Computed properties of YLu3Zn4P4O4 (Pm)

This crystal was modelled from LuZnPO (R-3m; itself a constructed crystal) by replacing 25% of the Lu by Y in an ordered pattern.

The geometry is from r2SCAN (VASP, 520 eV cutoff) under symmetry constraints. Single-point runs followed with the hybrid HSE06 (VASP). Values from PBEsol (VASP) follow a separate relaxation.

Computing times, on virtual CPUs of a shared Intel Xeon server
Method | k-points | One run
r2SCAN (VASP) | 6×4×3 | 5.3 min on 16 CPUs
PBEsol (VASP) | 6×4×3 | 2.9 min on 8 CPUs
HSE06 (VASP) | 4×2×2 | 33 min on 16 CPUs
One run is the wall time to compute the 16-atom cell from scratch, at fixed geometry with those k-points, plus any analysis of its bands, orbitals and charges, which differs between methods.

The formation energy's elemental references include orthorhombic P.

The crystal is monoclinic (Pm). Its primitive cell in fractional coordinates:
a, b, c = 3.84, 6.649, 10.24 Å; α, β, γ = 102.44°, 90°, 90°
O 0 0.8065 0.4148
O 0.5 0.3045 0.4153
O 0 0.1986 0.5825
O 0.5 0.6895 0.5817
P 0.5 0.1129 0.8349
P 0 0.6091 0.8343
P 0.5 0.8886 0.1663
P 0 0.3893 0.1675
Zn 0 0.6964 0.089
Zn 0.5 0.1965 0.0902
Zn 0 0.3037 0.9131
Zn 0.5 0.8032 0.9111
Y 0 0.8792 0.6396
Lu 0.5 0.3786 0.6366
Lu 0 0.122 0.3617
Lu 0.5 0.6213 0.3614

At 0 K, the machine-learned potential MACE-MPA-0+D3(BJ) finds no imaginary vibration in a supercell of 64 atoms.

Property | Method and value
Band gap (eV) | r2SCAN gives 1.39, HSE06 gives 1.85, PBEsol gives 0.97
Formation energy (eV/atom) | r2SCAN gives −2.062, PBEsol gives −1.886
Volume per atom (Å³) | r2SCAN gives 15.96, PBEsol gives 15.61
Harmonic-mean electron mass (m_e) | r2SCAN gives 0.371, PBEsol gives 0.351

In r2SCAN the gap is indirect; the valence edge is mainly P p.